Relaxed surfaces of Cs3Pb2Br7 (I4/mmm)

Miller indices refer to the conventional cell with roughly a = 6.0 Å, c = 30.1 Å. A slab's termination, or an adsorbate's site, needn't be the most stable one. Unless it was free, the lattice is the bulk crystal's, which may come from another functional.

A (325) slab (49 Br, 21 Cs and 14 Pb atoms), relaxed in r2SCAN+rVV10 with the first 36 atoms held:
84
Lattice="15.2968 0 0 1.1233 21.1064 0 0 0 29.8796" pbc="T T F"
Br 1.02 0.76 12.868
Br 7.338 2.866 12.892
Br 4.589 7.083 12.915
Br 10.907 9.189 12.939
Br 14.174 15.527 12.904
Cs 3.945 11.187 13.521
Pb 10.167 2.715 13.674
Br 1.02 4.83 13.651
Br 10.907 13.259 13.723
Pb 1.76 15.374 13.701
Cs 14.174 19.598 13.687
Cs 7.982 6.902 13.853
Br 1.02 8.901 14.435
Br 13.05 2.562 14.471
Br 7.338 11.007 14.459
Br 4.589 15.223 14.483
Br 10.907 17.329 14.507
Cs 3.945 19.328 15.088
Pb 10.167 10.856 15.241
Br 1.02 12.971 15.219
Br 9.783 0.293 15.29
Pb 0.636 2.408 15.268
Cs 13.05 6.632 15.254
Cs 7.982 15.043 15.421
Br 3.466 2.258 16.05
Br 13.05 10.703 16.038
Br 1.02 17.041 16.002
Br 7.338 19.148 16.026
Br 9.783 4.364 16.074
Cs 2.822 6.362 16.656
Br 15.194 0.005 16.786
Pb 0.636 10.549 16.835
Cs 13.05 14.773 16.822
Pb 10.167 18.997 16.808
Br 9.783 8.434 16.858
Cs 6.858 2.077 16.988
Br 9.478 20.613 8.908
Pb 12.195 20.51 9.087
Cs 4.937 7.519 9.388
Br 14.358 0.06 9.547
Br 2.28 5.169 9.885
Br 8.29 7.571 10.304
Br 2.393 9.734 10.517
Pb 11.118 7.633 10.645
Pb 2.756 20.322 10.576
Br 12.205 18.347 10.829
Cs 14.205 3.511 11.047
Cs 5.019 16.233 11.087
Br 11.155 1.1 11.304
Br 14.084 7.518 11.304
Br 2.371 13.723 11.431
Br 5.438 19.876 11.78
Pb 1.733 7.299 11.912
Br 8.376 16.232 11.902
Br 1.875 18.045 11.905
Br 11.057 5.303 12.183
Pb 11.229 15.736 12.212
Cs 8.968 19.939 12.434
Cs 3.968 3.216 12.467
Cs 14.415 11.403 12.518
Br 3.556 10.744 17.275
Br 13.194 18.929 17.41
Br 6.302 6.287 17.473
Br 14.818 4.12 17.563
Br 9.687 12.417 17.652
Cs 11.79 1.605 17.944
Cs 6.88 10.016 17.989
Cs 2.622 14.35 18.142
Br 9.612 16.516 18.255
Br 15.19 7.948 18.367
Pb 15.974 18.413 18.478
Pb 9.085 6.021 18.645
Br 3.647 17.844 18.64
Br 15.029 12.181 19.04
Br 9.68 20.784 19.05
Cs 11.962 9.907 19.35
Br 11.993 6.096 19.443
Cs 6.993 18.504 19.522
Br 15.17 16.021 19.633
Pb 14.925 5.639 19.895
Br 8.325 3.585 19.992
Br 2.478 5.353 20.075
Br 8.41 8.047 20.645
Cs 5.772 5.731 21.046

A (325) slab (77 Br, 33 Cs and 22 Pb atoms), relaxed in r2SCAN+rVV10 with the first 36 atoms held:
132
Lattice="15.2968 0 0 1.1233 21.1064 0 0 0 36.1486" pbc="T T F"
Br 3.466 2.258 16.05
Br 13.05 10.703 16.038
Br 1.02 17.041 16.002
Br 7.338 19.148 16.026
Br 9.783 4.364 16.074
Cs 2.822 6.362 16.656
Br 15.194 0.005 16.786
Pb 0.636 10.549 16.835
Cs 13.05 14.773 16.822
Pb 10.167 18.997 16.808
Br 9.783 8.434 16.858
Cs 6.858 2.077 16.988
Br 15.194 4.076 17.57
Br 6.215 6.182 17.593
Br 3.466 10.399 17.617
Br 9.783 12.505 17.641
Br 13.05 18.844 17.605
Cs 2.822 14.503 18.223
Cs 11.927 1.808 18.389
Pb 9.044 6.031 18.376
Br 15.194 8.146 18.353
Br 9.783 16.575 18.425
Pb 15.933 18.69 18.402
Cs 6.858 10.218 18.555
Br 15.194 12.217 19.137
Br 11.927 5.878 19.173
Br 6.215 14.323 19.161
Br 3.466 18.539 19.184
Br 9.783 20.646 19.208
Cs 1.699 1.538 19.79
Pb 9.044 14.172 19.943
Br 15.194 16.287 19.92
Br 8.66 3.61 19.992
Pb 14.81 5.725 19.97
Cs 11.927 9.948 19.956
Cs 6.858 18.359 20.122
Br 9.296 20.253 8.944
Pb 12.015 20.531 9.18
Cs 4.97 7.461 9.625
Br 14.108 0.05 9.693
Br 2.296 5.099 9.938
Pb 2.588 20.319 10.519
Br 2.399 9.667 10.629
Br 14.071 7.284 10.73
Pb 11.054 7.649 10.703
Br 10.651 1.684 10.818
Br 8.196 7.936 10.804
Cs 14.041 3.519 11.092
Cs 5.026 16.358 11.249
Br 12.103 18.751 11.318
Br 2.644 13.573 11.493
Br 5.267 19.966 11.815
Pb 1.548 7.197 11.87
Br 1.728 18.104 11.961
Pb 11.156 15.84 12.201
Br 8.339 16.528 12.248
Cs 14.631 11.375 12.419
Br 11.01 5.525 12.516
Cs 8.778 20.135 12.522
Cs 3.854 3.218 12.554
Br 0.992 0.89 12.7
Br 11.444 9.395 12.798
Br 14.028 14.993 12.797
Br 4.321 6.909 13.145
Br 7.205 2.893 13.391
Pb 1.639 15.322 13.522
Pb 10.092 2.787 13.636
Br 10.548 13.475 13.744
Br 0.758 4.965 13.827
Cs 3.882 10.909 13.764
Cs 14.217 19.694 14.091
Cs 7.736 6.897 14.212
Br 0.914 8.792 14.445
Br 12.993 2.45 14.494
Br 11.345 17.186 14.627
Br 4.407 15.588 14.668
Br 7.216 10.768 14.887
Br 9.827 0.345 15.217
Pb 10.102 10.913 15.219
Br 1.154 13.035 15.243
Cs 3.89 19.3 15.227
Pb 0.593 2.444 15.304
Cs 13.006 6.784 15.535
Cs 7.816 15.132 15.643
Br 5.139 1.133 20.559
Br 11.984 13.852 20.555
Br 2.325 5.381 20.738
Br 8.785 7.713 20.728
Br 15.244 20.421 20.662
Cs 1.748 9.73 21.311
Cs 11.978 18.147 21.257
Br 13.878 3.265 21.368
Br 8.587 11.677 21.412
Cs 5.858 5.509 21.498
Pb 7.921 1.241 21.625
Pb 14.82 13.782 21.629
Br 2.464 13.684 21.864
Br 5.203 9.233 22.05
Br 10.875 0.938 22.114
Br 13.845 7.485 22.19
Br 8.895 15.849 22.356
Cs 1.896 17.801 22.543
Br 14.139 11.33 22.947
Br 8.882 19.711 22.939
Cs 5.858 13.743 22.962
Cs 10.722 5.228 23.082
Pb 13.666 0.972 23.222
Pb 7.969 9.249 23.261
Br 1.344 1.199 23.506
Br 5.352 17.61 23.543
Br 13.237 15.485 23.794
Br 10.929 9.335 23.884
Br 7.35 2.72 24.031
Cs 4.662 0.173 24.1
Cs 0.373 4.705 24.194
Cs 10.47 13.016 24.181
Br 14.073 19.265 24.377
Br 7.375 6.732 24.567
Br 1.387 8.136 24.711
Pb 13.751 8.748 24.759
Pb 8.146 17.452 24.926
Br 12.677 2.591 25.324
Br 7.194 11.186 25.269
Cs 9.769 0.214 25.522
Cs 4.672 8.77 25.622
Br 1.356 16.457 25.817
Br 12.982 6.332 25.864
Pb 13.818 17.024 26.015
Br 7.35 14.967 26.132
Br 10.874 17.704 26.174
Br 7.136 19.42 26.83
Cs 4.593 16.954 27.024

A (215) slab (35 Br, 15 Cs and 10 Pb atoms), relaxed in r2SCAN+rVV10 with the first 29 atoms held:
60
Lattice="13.1082 0 0 -6.5541 16.1172 0 0 0 30.7868" pbc="T T F"
Br 3.932 0.631 12.944
Br 1.311 3.731 12.998
Br -3.932 10.219 12.98
Br 0 13.361 13.016
Br -1.311 6.832 13.053
Cs 3.932 14.505 13.942
Br 7.865 1.164 14.141
Pb 1.311 0.995 14.216
Cs 5.243 4.264 14.196
Pb 9.176 7.533 14.176
Br 2.622 7.365 14.251
Cs 0 10.141 14.45
Br 11.797 1.697 15.339
Br 9.176 4.797 15.393
Br 6.554 7.898 15.448
Br 3.932 11.285 15.375
Br -5.243 14.427 15.412
Cs -1.311 15.571 16.337
Br 2.622 2.23 16.536
Pb 9.176 2.061 16.611
Cs 0 5.33 16.591
Br -2.622 8.431 16.646
Pb 3.932 8.6 16.571
Cs 7.865 11.207 16.845
Br 6.554 2.763 17.734
Br 3.932 5.863 17.788
Br 1.311 8.964 17.843
Br -1.311 12.351 17.77
Br 2.622 15.493 17.807
Br 6.171 8.443 8.963
Pb 6.458 5.732 9.395
Br -1.644 14.947 9.447
Cs 0.941 12.491 9.688
Cs 2.934 2.003 10.005
Br 6.597 2.682 10.392
Br 2.748 15.416 10.608
Br 3.969 5.542 10.672
Br 1.722 9.419 11.178
Pb 0.105 16.06 11.576
Br 0.11 0.015 11.729
Br 7.7 6.073 11.848
Pb 1.332 6.622 11.886
Cs -3.729 13.544 12.1
Cs 10.306 3.073 12.269
Cs 5.304 9.206 12.335
Cs -0.1 0.504 18.615
Cs 7.955 6.774 18.733
Br 5.292 9.702 18.819
Pb 3.888 3.079 18.944
Br 10.505 3.447 18.923
Cs 2.393 12.098 18.931
Pb -1.352 9.634 19.332
Br 3.503 0.235 19.553
Br 1.111 3.902 19.805
Br -4.081 10.283 20.097
Br -1.783 6.847 20.272
Cs -2.509 13.272 21.101
Pb -1.238 3.947 21.332
Br 0.056 10.971 21.441
Br 12.034 1.231 21.909

A (215) slab (56 Br, 24 Cs and 16 Pb atoms), relaxed in r2SCAN+rVV10 with the first 29 atoms held:
96
Lattice="13.1082 0 0 -6.5541 16.1172 0 0 0 37.972" pbc="T T F"
Br 2.622 2.23 16.536
Pb 9.176 2.061 16.611
Cs 0 5.33 16.591
Br -2.622 8.431 16.646
Pb 3.932 8.6 16.571
Cs 7.865 11.207 16.845
Br 6.554 2.763 17.734
Br 3.932 5.863 17.788
Br 1.311 8.964 17.843
Br -1.311 12.351 17.77
Br 2.622 15.493 17.807
Cs 0 0.52 18.732
Br 10.487 3.296 18.931
Pb 3.932 3.127 19.006
Cs 7.865 6.397 18.986
Br 5.243 9.497 19.041
Pb -1.311 9.666 18.966
Cs 2.622 12.273 19.24
Br 1.311 3.829 20.129
Br 3.932 0.442 20.202
Br -1.311 6.93 20.184
Br -3.932 10.03 20.238
Br 6.554 13.417 20.165
Cs 7.865 1.586 21.127
Br 5.243 4.362 21.326
Pb -1.311 4.194 21.401
Cs 2.622 7.463 21.381
Br 0 10.563 21.436
Pb 6.554 10.732 21.361
Br 6.014 8.426 9.042
Pb 6.472 5.725 9.435
Br -1.558 14.834 9.541
Cs 1.164 12.534 9.919
Cs 3.077 1.865 10.017
Br 6.801 2.648 10.219
Br 4.073 5.37 10.814
Br 2.885 15.496 10.802
Pb 6.732 0.013 11.597
Br 1.869 9.554 11.579
Br -6.239 15.886 11.64
Pb 1.385 6.649 11.808
Br 7.804 6.08 11.857
Cs 10.251 3.018 12.145
Br 0.833 3.713 12.31
Cs -3.515 13.612 12.333
Cs 5.354 9.077 12.461
Br 4.172 0.874 13.193
Br 0.073 13.546 13.225
Br -1.042 7.113 13.259
Br 8.763 10.386 13.384
Pb 1.312 1.081 14.02
Br 7.838 1.195 14.143
Br 2.736 6.789 14.244
Pb 9.24 7.594 14.187
Cs 3.964 14.65 14.195
Cs 5.465 4.218 14.481
Cs 0.089 10.36 14.74
Br 11.837 1.766 15.318
Br 9.286 4.82 15.33
Br 4.012 11.269 15.301
Br -5.228 14.623 15.443
Br 6.655 7.732 15.598
Cs -1.306 15.631 16.527
Cs -2.557 13.309 21.777
Br 9.095 5.033 22.329
Br 1.038 14.313 22.416
Br 11.713 1.468 22.457
Br 3.904 11.217 22.464
Br 6.384 7.97 22.611
Cs 2.546 2.39 23.311
Br -0.032 5.86 23.59
Cs -2.889 8.638 23.688
Br 7.914 11.612 23.759
Cs 5.45 14.309 23.829
Pb 6.497 5.189 23.866
Pb 1.334 11.754 23.984
Br 6.914 2.364 24.542
Br 3.734 5.442 24.808
Br -3.914 15.314 24.751
Br 1.924 8.879 24.993
Br -1.415 11.858 24.966
Cs 10.331 3.737 25.567
Cs 5.338 10.031 25.848
Cs -0.305 15.2 25.894
Br 2.737 13.139 26.019
Pb 1.228 6.186 26.09
Br 7.783 6.492 26.24
Br 0.688 3.282 26.355
Pb -3.983 12.724 26.515
Br -1.525 7.292 26.8
Br 6.408 13.442 27.195
Br 8.626 9.962 27.458
Cs 1.361 0.341 28.111
Pb 9.377 7.093 28.494
Br -2.572 14.223 28.526
Br 9.859 4.399 28.987

A (314) slab (42 Br, 18 Cs and 12 Pb atoms), relaxed in r2SCAN+rVV10 with the first 30 atoms held:
72
Lattice="15.2968 0 0 2.2465 18.4011 0 0 0 28.5384" pbc="T T F"
Br 7.338 0.972 11.921
Cs 9.105 10.094 12.085
Pb 1.76 5.388 12.304
Pb 10.167 0.626 12.639
Cs 5.069 14.321 12.858
Br 4.589 5.042 13.022
Br 1.02 2.677 13.158
Br 2.144 11.877 13.158
Br 13.05 0.274 13.37
Cs 14.174 9.475 13.37
Br 10.907 7.072 13.583
Br 12.03 16.273 13.583
Br 8.461 13.907 13.719
Cs 7.982 4.628 13.882
Pb 2.883 18.323 14.102
Pb 11.291 13.562 14.437
Cs 3.945 8.856 14.656
Br 5.712 17.978 14.819
Br 1.02 6.412 14.955
Br 2.144 15.612 14.955
Cs 13.05 4.009 15.168
Br 14.174 13.21 15.168
Br 9.783 1.607 15.381
Br 10.907 10.807 15.381
Br 7.338 8.442 15.517
Cs 9.105 17.564 15.68
Pb 1.76 12.858 15.899
Pb 10.167 8.096 16.234
Cs 2.822 3.391 16.454
Br 4.589 12.513 16.617
Br 12.984 14.551 8.524
Pb 12.244 11.92 9.022
Br 9.468 12.448 9.2
Br 2.432 4.277 9.715
Br 15.386 11.697 9.876
Cs 5.031 6.937 10.002
Br 13.276 18.057 10.098
Br 12.05 8.947 10.315
Cs 13.949 2.056 10.438
Cs 10.328 15.752 10.444
Pb 2.725 10.935 10.582
Br 8.364 6.718 10.78
Pb 11.248 6.264 10.877
Br 1.961 8.366 11.361
Br 3.429 17.327 11.376
Cs 3.939 1.534 11.545
Br 14.107 5.597 11.713
Br 5.498 10.367 11.655
Cs 15.021 15.069 11.677
Br 12.263 12.469 11.813
Br 10.913 3.44 12.04
Br 16.311 10.044 16.498
Br 14.96 1.015 16.725
Br 13.117 7.887 16.826
Br 6.429 3.117 16.883
Cs 14.449 16.816 16.861
Cs 7.988 11.95 16.993
Br 9.966 5.118 17.177
Br 10.744 14.558 17.163
Pb 15.976 7.22 17.661
Br 3.563 6.766 17.758
Pb 9.202 2.549 17.957
Cs 13.275 11.428 18.1
Cs 3.845 16.133 18.095
Br 15.174 4.537 18.224
Br 16.195 13.828 18.441
Cs 6.896 6.548 18.537
Br 11.838 1.787 18.662
Br 9.495 9.207 18.824
Br 2.459 1.036 19.339
Pb 14.98 1.564 19.517
Br 16.486 17.334 20.014

A (316) slab (42 Br, 18 Cs and 12 Pb atoms), relaxed in r2SCAN+rVV10 with the first 28 atoms held:
72
Lattice="17.3989 0 0 7.9005 16.7699 0 0 0 29.2446" pbc="T T F"
Br 7.985 8.533 12.384
Pb 11.902 2.59 12.697
Pb 2.535 4.954 13.079
Br 14.352 15.78 13.393
Br 10.576 0.14 13.629
Cs 10.967 7.128 13.629
Br 14.527 8.525 13.629
Br 14.436 1.396 13.755
Cs 18.386 9.781 13.755
Br 18.296 2.651 13.881
Br 22.246 11.036 13.881
Cs 8.407 12.433 13.882
Br 5.022 3.782 14.118
Pb 16.84 14.608 14.431
Pb 16.971 0.202 14.813
Br 11.389 11.028 15.127
Cs 8.005 2.376 15.363
Br 11.564 3.773 15.364
Br 15.514 12.158 15.364
Cs 15.424 5.029 15.489
Br 19.374 13.414 15.489
Br 19.284 6.284 15.615
Cs 5.444 7.681 15.616
Br 23.234 14.669 15.615
Br 9.96 15.8 15.852
Pb 13.877 9.856 16.165
Pb 21.909 12.22 16.548
Br 8.426 6.276 16.861
Br 5.903 8.087 8.776
Br 14.877 12.899 8.854
Cs 9.13 9.58 9.167
Pb 17.513 12.14 9.172
Cs 19.69 7.477 9.271
Br 20.422 10.998 9.996
Br 16.774 9.596 10.116
Br 2.964 3.773 10.401
Br 7.122 12.178 10.45
Br 12.247 9.011 10.584
Cs 16.509 2.668 10.965
Pb 14.697 7.53 11.039
Cs 6.416 5.375 11.133
Pb 5.536 9.877 11.128
Br 13.621 4.937 11.847
Br 17.352 6.145 11.826
Br 17.654 13.041 11.763
Br 9.438 3.998 12.127
Br 7.95 15.959 12.102
Cs 13.899 12.002 12.176
Br 3.815 7.552 12.385
Cs 21.309 14.286 12.516
Cs 3.475 0.579 12.623
Br 12.609 7.248 16.821
Br 16.554 8.48 16.803
Cs 13.032 14.194 16.887
Br 16.359 15.899 16.891
Cs 12.126 0.566 17.04
Br 7.036 10.843 16.953
Br 20.297 9.785 17.055
Cs 2.389 2.955 17.3
Br 16.169 1.681 17.36
Pb 18.926 7.485 18.196
Pb 10.921 5.013 18.256
Cs 10.036 9.35 18.281
Br 4.039 5.944 18.631
Br 13.179 11.092 18.633
Br 9.27 2.648 18.685
Br 17.104 5.115 18.787
Br 13.273 3.396 19.068
Pb 16.199 2.745 19.969
Cs 7.107 5.083 20.044
Br 1.373 1.772 20.423
Br 10.229 6.527 20.564

A (316) slab (63 Br, 27 Cs and 18 Pb atoms), relaxed in r2SCAN+rVV10 with the first 34 atoms held:
108
Lattice="17.3989 0 0 7.9005 16.7699 0 0 0 34.4472" pbc="T T F"
Br 11.389 11.028 15.127
Cs 8.005 2.376 15.363
Br 11.564 3.773 15.364
Br 15.514 12.158 15.364
Cs 15.424 5.029 15.489
Br 19.374 13.414 15.489
Br 19.284 6.284 15.615
Cs 5.444 7.681 15.616
Br 23.234 14.669 15.615
Br 9.96 15.8 15.852
Pb 13.877 9.856 16.165
Pb 21.909 12.22 16.548
Br 8.426 6.276 16.861
Br 12.552 7.407 17.098
Cs 12.943 14.395 17.097
Br 16.502 15.792 17.098
Cs 12.461 0.277 17.224
Br 16.411 8.662 17.224
Br 16.321 1.532 17.35
Cs 2.481 2.929 17.35
Br 20.271 9.917 17.35
Br 6.997 11.048 17.586
Pb 10.914 5.104 17.9
Pb 18.946 7.468 18.282
Br 5.464 1.524 18.595
Br 9.589 2.655 18.832
Cs 9.98 9.643 18.831
Br 13.539 11.04 18.832
Br 13.449 3.91 18.958
Cs 17.399 12.295 18.958
Br 17.308 5.166 19.084
Br 21.259 13.551 19.084
Cs 7.419 14.948 19.084
Br 4.035 6.296 19.32
Br 5.932 8.192 8.747
Br 14.777 13.207 9.045
Cs 19.685 7.79 9.12
Pb 17.384 12.322 9.27
Cs 9.121 9.679 9.399
Br 16.602 9.669 9.71
Br 20.392 11.278 9.94
Br 3.039 3.653 10.41
Br 7.113 12.295 10.664
Cs 16.634 2.562 10.947
Pb 14.694 7.52 10.956
Br 12.155 8.976 10.954
Cs 6.278 5.466 11.1
Pb 5.434 10.008 11.111
Br 17.357 6.071 11.315
Br 17.513 12.872 11.975
Br 13.618 5.088 12.121
Br 8.161 15.967 12.056
Br 9.262 4.177 12.322
Br 3.68 7.693 12.336
Cs 13.79 12.011 12.256
Br 7.74 8.596 12.541
Cs 21.269 14.318 12.469
Cs 3.479 0.757 12.789
Pb 11.754 2.755 12.755
Pb 2.432 5.076 12.925
Br 14.36 1.287 13.441
Br 15.091 8.519 13.496
Br 10.586 0.25 13.643
Br 14.103 15.587 13.723
Br 22.174 11.05 13.849
Cs 10.744 7.238 13.93
Br 18.181 2.864 14.079
Br 4.888 3.96 14.146
Cs 18.467 9.907 14.161
Cs 8.283 12.403 14.161
Pb 16.78 14.689 14.52
Pb 16.994 0.174 14.742
Pb 7.908 0.38 19.929
Pb 15.982 2.644 20.114
Br 10.546 13.386 20.079
Br 14.582 14.536 20.337
Cs 7.192 4.98 20.43
Br 10.604 6.345 20.428
Br 14.34 0.258 20.532
Br 1.281 1.613 20.574
Cs 14.258 7.699 20.586
Br 18.563 15.982 20.6
Br 18.234 9.03 20.651
Cs 22.019 10.06 20.712
Pb 12.914 12.354 21.665
Pb 20.992 14.588 21.749
Cs 11.963 16.575 21.785
Br 7.63 8.537 21.876
Cs 11.454 3.02 22.069
Br 11.582 9.787 22.058
Br 23.537 13.224 22.064
Cs 19.2 5.143 22.225
Br 7.189 1.719 22.274
Br 15.565 10.966 22.306
Br 19.434 12.173 22.323
Br 15.331 3.207 23.008
Br 16.456 7.153 23.349
Pb 10.103 7.395 23.395
Pb 18.041 9.792 23.356
Cs 8.983 11.722 23.514
Br 20.593 8.247 23.554
Br 8.591 4.966 23.775
Br 12.733 5.98 23.771
Br 11.927 13.726 23.938
Pb 15.524 5.13 25.046
Cs 6.202 7.248 25.042
Br 18.157 4.395 25.543
Br 9.204 8.861 25.704

A (213) slab (35 Br, 15 Cs and 10 Pb atoms), relaxed in r2SCAN+rVV10 with the first 25 atoms held:
60
Lattice="13.1082 0 0 -1.3108 15.2405 0 0 0 30.4833" pbc="T T F"
Br 7.865 13.878 12.622
Cs 10.487 7.117 13.071
Br 6.554 1.691 13.163
Cs 1.311 11.506 13.256
Br 3.932 4.745 13.705
Pb 5.243 14.038 13.936
Br 11.797 14.216 13.889
Br 1.311 8.101 14.165
Cs 10.487 2.029 14.43
Br 5.243 11.198 14.695
Pb 1.311 5.261 14.924
Br 7.865 5.083 14.971
Br 2.622 14.555 15.155
Cs 5.243 7.793 15.604
Br 1.311 2.368 15.696
Cs 9.176 12.182 15.789
Br 11.797 5.421 16.238
Br 6.554 14.893 16.421
Pb 0 14.715 16.469
Br 9.176 8.777 16.698
Cs 5.243 2.706 16.963
Br 0 11.875 17.228
Br 2.622 5.759 17.504
Pb 9.176 5.937 17.456
Br 10.487 15.231 17.688
Cs 11.236 10.103 8.784
Br 8.765 12.616 8.933
Pb 11.863 3.961 9.837
Br 12.348 6.931 9.82
Cs 7.823 0.632 9.991
Br 4.797 3.608 10.051
Br 0.029 12.736 10.068
Br 11.543 1.096 10.261
Br 9.373 4.228 11.013
Cs 2.702 6.538 10.952
Pb 10.538 13.392 11.185
Cs 6.644 10.884 11.325
Br 3.971 13.458 11.323
Br 6.12 7.477 11.815
Br 10.305 10.599 12.219
Cs 2.853 1.228 12.276
Br 0.126 4.009 12.255
Pb 6.459 4.57 12.289
Br 9.352 2.889 17.984
Cs 0.011 8.472 18.128
Cs 3.833 12.644 18.236
Br 6.41 5.923 18.527
Br 3.947 9.137 18.79
Pb 9.137 0.048 18.94
Br 7.531 12.393 19.046
Br 2.544 0.225 19.091
Cs 0.002 3.563 19.174
Br 6.349 0.76 19.849
Br 10.429 6.718 19.923
Cs 7.56 9.011 19.949
Pb 3.69 6.43 20.165
Br 3.541 3.549 20.443
Br 1.061 6.649 20.985
Pb 4.062 0.503 21.434
Br 3.094 13.051 21.714

A (213) slab (49 Br, 21 Cs and 14 Pb atoms), relaxed in r2SCAN+rVV10 with the first 25 atoms held:
84
Lattice="13.1082 0 0 -1.3108 15.2405 0 0 0 35.549" pbc="T T F"
Br 2.622 14.555 15.155
Cs 5.243 7.793 15.604
Br 1.311 2.368 15.696
Cs 9.176 12.182 15.789
Br 11.797 5.421 16.238
Br 6.554 14.893 16.421
Pb 0 14.715 16.469
Br 9.176 8.777 16.698
Cs 5.243 2.706 16.963
Br 0 11.875 17.228
Br 2.622 5.759 17.504
Pb 9.176 5.937 17.456
Br 10.487 15.231 17.688
Cs 0 8.47 18.137
Br 9.176 3.044 18.229
Cs 3.932 12.859 18.321
Br 6.554 6.097 18.77
Pb 9.176 0.151 19.002
Br 2.622 0.329 18.954
Br 3.932 9.454 19.231
Cs 0 3.382 19.496
Br 7.865 12.551 19.76
Br 10.487 6.436 20.037
Pb 3.932 6.614 19.989
Br 6.554 0.667 20.221
Cs 11.347 10.191 8.948
Br 8.754 12.612 8.992
Br 11.649 1.108 9.905
Pb 11.873 4.033 9.936
Cs 7.975 0.638 10.045
Br 4.684 3.647 10.056
Br 12.291 7.01 10.09
Br 0.118 12.875 10.192
Cs 2.645 6.504 11.115
Br 4.069 13.447 11.246
Pb 10.578 13.555 11.166
Br 9.488 4.139 11.322
Cs 6.79 10.958 11.47
Br 6.004 7.552 11.912
Cs 2.893 1.165 12.183
Pb 6.424 4.608 12.206
Br 0.246 3.863 12.273
Br 10.409 10.766 12.382
Br 8.045 14.118 12.837
Br 6.599 1.779 13.203
Cs 10.53 7.304 13.387
Cs 1.158 11.631 13.492
Br 11.815 14.417 13.774
Br 4.069 4.629 13.901
Pb 5.241 14.057 13.862
Br 1.274 8.089 14.156
Cs 10.374 2.063 14.77
Br 7.864 5.152 14.824
Br 5.324 11.258 14.78
Pb 1.32 5.2 15.006
Br 3.93 3.638 20.644
Cs 7.893 9.103 20.716
Cs 11.833 13.38 20.71
Br 1.289 6.801 21.21
Br 10.67 1.414 21.294
Br 11.466 9.945 21.474
Pb 3.894 0.705 21.642
Br 2.612 13.049 21.711
Cs 7.885 4.221 21.809
Br 5.362 6.987 22.493
Br 1.156 1.156 22.6
Pb 11.769 7.267 22.794
Cs 2.71 9.733 23.081
Cs 6.261 13.747 23.119
Br 12.123 4.277 23.411
Br 9.016 7.23 23.727
Br 9.9 13.726 23.722
Pb 11.619 1.349 23.935
Cs 2.688 4.577 24.011
Br 6.371 10.31 23.956
Br 8.651 1.83 24.351
Br 4.712 0.955 24.54
Cs 9.909 10.489 24.929
Br -0.2 8.558 25.027
Pb 6.166 7.513 25.212
Br 6.117 4.588 25.287
Br 3.484 7.635 25.866
Pb 6.739 1.592 26.38
Br 6.124 14.205 26.7
